Relaxed structures: Fm-3m Co2MnAl(110) on Fm-3m Ca(110)

1 cell of Co2MnAl(110) on 1 of Ca(110), with [1-10] along [1-10]; the film is strained by −1.6% and −1.6% in the plane and +1.8% along its normal. The learned potential PET-MAD placed the film on the substrate, for up to three pairs of terminations. DFT then relaxed up to 6 Å on each side of the interface, with the rest of the substrate held and the rest of the film rigid, and the same atoms of each slab alone.

The slab of Fm-3m Ca(110) alone (6 Ca atoms), relaxed in r2SCAN+rVV10:
6
Lattice="3.928 0 0 0 5.555 0 0 0 23.04" pbc="T T F"
Ca 1.958 2.772 6.719
Ca 3.927 5.55 8.611
Ca 1.97 2.779 10.545
Ca 0.009 0.002 12.522
Ca 1.974 2.781 14.439
Ca 0.016 0.005 16.321

The strained slab of Fm-3m Co2MnAl(110) alone (6 Al, 12 Co and 6 Mn atoms), relaxed in r2SCAN+rVV10:
24
Lattice="3.928 0 0 0 5.555 0 0 0 24" pbc="T T F"
Co 3.094 1.454 6.914
Co 3.094 4.175 6.914
Mn 1.13 0.037 7.01
Al 1.13 2.815 7.027
Al 3.094 0.037 8.969
Co 1.13 1.422 9.002
Mn 3.094 2.815 8.955
Co 1.13 4.207 9.003
Mn 1.129 0.037 11.012
Co 3.093 1.418 10.999
Al 1.129 2.815 11.008
Co 3.093 4.211 10.999
Al 3.093 0.037 13.016
Co 1.129 1.426 13.016
Mn 3.093 2.815 13.016
Co 1.129 4.203 13.016
Mn 1.129 0.037 15.047
Co 3.093 1.426 15.047
Al 1.129 2.815 15.047
Co 3.093 4.203 15.047
Al 3.093 0.037 17.078
Co 1.129 1.426 17.078
Mn 3.093 2.815 17.078
Co 1.129 4.203 17.078
